Computed properties of LaBr2I (R-3m)

LaBr2I was modelled from LaH2I (R-3m; itself a constructed crystal) by replacing H by Br.

How was it computed?
The geometry is from r2SCAN+D3(BJ) (our DFT code, 500 eV cutoff) under symmetry constraints. Values from the hybrid HSE06+D3(BJ) (our DFT code) follow a separate relaxation.

Computing times, on virtual CPUs of a shared AMD EPYC server
Method | k-points | One run
r2SCAN+D3(BJ) (our DFT code) | 6×6×6 | 44 s on 1 CPU
r2SCAN+D3(BJ) (VASP) | 6×6×6 | not given
r2SCAN (VASP) | 6×6×6 | not given
TASK (VASP) | 6×6×6 | not given
DD-RSH-CAM (VASP) | 3×3×3 | not given
HSE06+D3(BJ) (our DFT code) | 3×3×3 | 39 s on 1 CPU
One run is the wall time to compute the 8-atom cell from scratch, at fixed geometry with those k-points, plus any analysis of its bands, orbitals and charges, which differs between methods. One run of DD-RSH-CAM (VASP) leaves out the run for its permittivity. Semilocal runs correct the energies, forces and stresses of HSE06+D3(BJ) (our DFT code) for a coarse k-mesh, and a single run's time leaves them out.

The cell's proportions changed by 27% as it relaxed. A machine-learned potential finds that this structure, once disturbed, distorts and gains at least 181 meV per atom. Spin-orbit coupling is left out of the properties listed below, though the crystal holds I. The formation energy's elemental references include the Br2 molecule and the I2 molecule. HSE06+D3(BJ) (our DFT code): In tests on layered crystals, this functional made a layer's own lattice about 1% too small, and put the layers about 3% too close. The HSE06+D3(BJ) k-mesh is coarse, which can put its gap about 0.05 eV off.

Where are the atoms?
The crystal is trigonal (R-3m). Its primitive cell in JSON:
{"lattice_angstrom": [[-2.6087, 4.5184, 0.0], [2.6087, 4.5184, 0.0], [-2.6087, -1.5061, -11.5662]], "species": ["Br", "Br", "Br", "Br", "I", "I", "La", "La"], "fractional": [[0.1882, 0.6237, 0.4355], [0.8118, 0.3763, 0.5645], [0.4359, 0.1281, 0.6922], [0.5641, 0.8719, 0.3078], [0.2912, 0.4176, 0.1265], [0.7088, 0.5824, 0.8735], [0.1, 0.8001, 0.7001], [0.9, 0.1999, 0.2999]]}

What is known of its stability?
At 0 K, r2SCAN+D3(BJ) finds no imaginary vibration at the zone centre, though rVV10 in our DFT code finds it unstable against strain.

What does the calculation predict?
Property | Method and value
Band gap (eV) | r2SCAN+D3(BJ) gives 2.43, HSE06+D3(BJ) gives 3.29
Formation energy (eV/atom) | r2SCAN+D3(BJ) gives −2.162, HSE06+D3(BJ) gives −2.167
Volume per atom (Å³) | r2SCAN+D3(BJ) gives 34.08, HSE06+D3(BJ) gives 31.95
Harmonic-mean electron mass (m_e) | HSE06+D3(BJ) gives 0.982

In r2SCAN+D3(BJ) the gap is indirect; the valence edge is mainly I p and Br p; the conduction edge is mainly La f.